Relaxed crystal structures

Ag3Mn2F7 (I4/mmm), relaxed in r2SCAN+U:
{"group": "I4/mmm", "cell": {"a": 4.143, "c": 19.971}, "sites": [["Ag", "2b", 0, 0, 0.5], ["Ag", "4e", 0, 0, 0.3175], ["Mn", "4e", 0, 0, 0.1037], ["F", "2a", 0, 0, 0], ["F", "8g", 0, 0.5, 0.0974], ["F", "4e", 0, 0, 0.2063]]}

AgMnF3 (P63/mmc), relaxed in r2SCAN+U:
{"group": "P6_3/mmc", "cell": {"a": 3.702, "c": 12.858}, "sites": [["Ag", "2a", 0, 0, 0], ["Mn", "2c", "1/3", "2/3", 0.25], ["F", "2b", 0, 0, 0.25], ["F", "4f", "1/3", "2/3", 0.0962]]}
